Relaxed crystal structures

Ba3SrRu2O9 (C2/c), relaxed in r2SCAN+rVV10:
{"group": "C2/c", "cell": {"a": 5.967, "b": 10.277, "c": 14.995, "beta": 91.96}, "sites": [["Ba", "4e", 0, 0.0065, 0.25], ["Ba", "8f", 0.0101, 0.3344, 0.6018], ["Sr", "4a", 0, 0, 0], ["Ru", "8f", 0.0213, 0.3335, 0.1611], ["O", "4e", 0, 0.4865, 0.25], ["O", "8f", 0.0468, 0.1759, 0.0992], ["O", "8f", 0.1808, 0.406, 0.4236], ["O", "8f", 0.2246, 0.2608, 0.2632], ["O", "8f", 0.2265, 0.0933, 0.8915]]}

Gd3AlO6 (Cmc21), relaxed in r2SCAN+rVV10:
{"group": "Cmc2_1", "cell": {"a": 8.919, "b": 11.176, "c": 5.418}, "sites": [["Gd", "4a", 0, 0.1045, 0], ["Gd", "8b", 0.1921, 0.394, 0.043], ["Al", "4a", 0, 0.3062, 0.5794], ["O", "4a", 0, 0.2855, 0.2567], ["O", "4a", 0, 0.4546, 0.6993], ["O", "8b", 0.1524, 0.2396, 0.74], ["O", "8b", 0.1599, 0.0143, 0.2735]]}

GdBiCr2O8 (I-4m2), relaxed in r2SCAN+rVV10:
{"group": "I-4m2", "cell": {"a": 7.193, "c": 6.356}, "sites": [["Gd", "2a", 0, 0, 0], ["Bi", "2c", 0, 0.5, 0.25], ["Cr", "2b", 0, 0, 0.5], ["Cr", "2d", 0, 0.5, 0.75], ["O", "8i", 0.1795, 0, 0.6757], ["O", "8i", 0.3189, 0, 0.0822]]}

GdBiCr2O8 (Imm2), relaxed in r2SCAN+U:
{"group": "Imm2", "cell": {"a": 7.204, "b": 7.267, "c": 6.393}, "sites": [["Gd", "2a", 0, 0, 0], ["Bi", "2b", 0, 0.5, 0.2733], ["Cr", "2a", 0, 0, 0.5002], ["Cr", "2b", 0, 0.5, 0.7585], ["O", "4c", 0.1776, 0, 0.6732], ["O", "4c", 0.3221, 0, 0.0738], ["O", "4d", 0, 0.1775, 0.3252], ["O", "4d", 0, 0.3131, 0.9075]]}

Li4PdCrO6 (C2), relaxed in r2SCAN+rVV10:
{"group": "C2", "cell": {"a": 5.008, "b": 8.686, "c": 5.021, "beta": 109.21}, "sites": [["Li", "2a", 0, 0, 0], ["Li", "2a", 0, 0.3248, 0], ["Li", "2a", 0, 0.672, 0], ["Li", "2b", 0, 0.1686, 0.5], ["Pd", "2b", 0, 0.833, 0.5], ["Cr", "2b", 0, 0.5014, 0.5], ["O", "4c", 0.2268, 0.6602, 0.7322], ["O", "4c", 0.233, 0.4906, 0.2711], ["O", "4c", 0.2449, 0.3434, 0.7338]]}

Li2PdO3 (C2/m), relaxed in r2SCAN+rVV10:
{"group": "C2/m", "cell": {"a": 5.093, "b": 8.809, "c": 5.048, "beta": 109.68}, "sites": [["Li", "2a", 0, 0, 0], ["Li", "2d", 0, 0.5, 0.5], ["Li", "4g", 0, 0.337, 0], ["Pd", "4h", 0, 0.1668, 0.5], ["O", "4i", 0.2327, 0, 0.7377], ["O", "8j", 0.2484, 0.1734, 0.2648]]}

Na3Fe5O9 (C2/c), relaxed in r2SCAN+rVV10:
{"group": "C2/c", "cell": {"a": 13.323, "b": 11.93, "c": 5.27, "beta": 89.29}, "sites": [["Na", "4e", 0, 0.096, 0.25], ["Na", "8f", 0.2352, 0.4206, 0.7281], ["Fe", "4e", 0, 0.5656, 0.25], ["Fe", "8f", 0.1162, 0.1771, 0.7194], ["Fe", "8f", 0.1402, 0.339, 0.217], ["O", "4e", 0, 0.9074, 0.25], ["O", "8f", 0.0838, 0.4487, 0.4295], ["O", "8f", 0.0928, 0.3151, 0.8866], ["O", "8f", 0.1362, 0.2022, 0.3769], ["O", "8f", 0.23, 0.1077, 0.8342]]}

Sr2MnSn2O8 (C2/m), relaxed in r2SCAN+rVV10:
{"group": "C2/m", "cell": {"a": 11.716, "b": 6.422, "c": 5.071, "beta": 109.8}, "sites": [["Sr", "4i", 0.2792, 0, 0.8494], ["Mn", "2a", 0, 0, 0], ["Sn", "4h", 0, 0.2591, 0.5], ["O", "4i", 0.0945, 0, 0.3922], ["O", "4i", 0.3861, 0, 0.5098], ["O", "8j", 0.0978, 0.2065, 0.9108]]}

Na3Fe4CrO9 (C2/c), relaxed in r2SCAN+rVV10:
{"group": "C2/c", "cell": {"a": 13.289, "b": 11.934, "c": 5.232, "beta": 89.19}, "sites": [["Na", "4e", 0, 0.0944, 0.25], ["Na", "8f", 0.2356, 0.4216, 0.7261], ["Cr", "4e", 0, 0.5631, 0.25], ["Fe", "8f", 0.116, 0.1789, 0.719], ["Fe", "8f", 0.1393, 0.3388, 0.2156], ["O", "4e", 0, 0.9064, 0.25], ["O", "8f", 0.0822, 0.4491, 0.4293], ["O", "8f", 0.0916, 0.3183, 0.8829], ["O", "8f", 0.1357, 0.2016, 0.3735], ["O", "8f", 0.2298, 0.1087, 0.8336]]}
